Relaxed point defects in GaSY2 (I41/amd)

Each is one defect in a periodic cell, named by the atoms that it adds and removes. Nearby atoms may have rearranged, and its site needn't be the most stable one. Unless it was free, the lattice is the bulk crystal's, which may come from another functional.

One Y vacancy (Ga12S12Y23), relaxed in r2SCAN+rVV10:
47
Lattice="2.8553 -8.566 -5.6796 2.8553 8.566 -5.6796 8.566 -2.8553 5.6796" pbc="T T T"
Ga 5.715 -0.001 -9.958
Ga 5.729 -2.363 -8.562
Ga 5.697 2.369 -8.562
Y 8.472 -0.004 -5.885
S 5.704 -5.709 -5.734
Ga 8.504 -2.847 -5.736
Y 5.677 -2.823 -5.572
Y 11.373 -2.846 -5.596
S 5.68 -0.002 -5.627
Y 5.709 2.818 -5.575
Y 5.735 -5.793 -2.985
Y 11.406 -5.633 -2.983
Y 11.372 -0.056 -2.986
Y 5.772 5.773 -2.98
S 5.93 -8.579 -2.902
Ga 8.573 -5.71 -2.866
S 5.641 -2.9 -2.856
S 11.203 -2.843 -2.883
Y 5.677 0.006 -2.944
Ga 8.521 0.015 -2.871
S 5.697 2.902 -2.861
Y 8.657 -8.564 -2.768
Y 2.828 -2.998 -2.799
Y 8.48 -2.86 -2.763
Ga 2.834 -0.001 -2.837
Y 8.577 2.866 -2.761
Y 2.868 2.992 -2.8
Y 11.463 -2.852 -0.181
Y 11.434 -8.665 -0.088
Ga 11.415 -5.753 -0.053
S 2.862 -2.867 -0.053
Y 5.717 -2.869 -0.116
Ga 11.444 0.046 -0.056
Y 5.71 2.863 -0.129
Y 11.44 2.961 -0.089
S 8.567 -8.599 -0.031
Ga 5.698 -5.73 -0.041
S 8.582 -2.86 -0.009
Ga 5.758 -0.002 -0.042
S 8.587 2.897 -0.031
Y 8.56 -5.736 0.067
Y 2.9 -0.003 0.061
Y 8.595 0.021 0.068
Y 8.595 -2.86 2.704
S 8.579 -5.716 2.83
Ga 5.781 -2.861 2.836
S 8.632 0.005 2.829
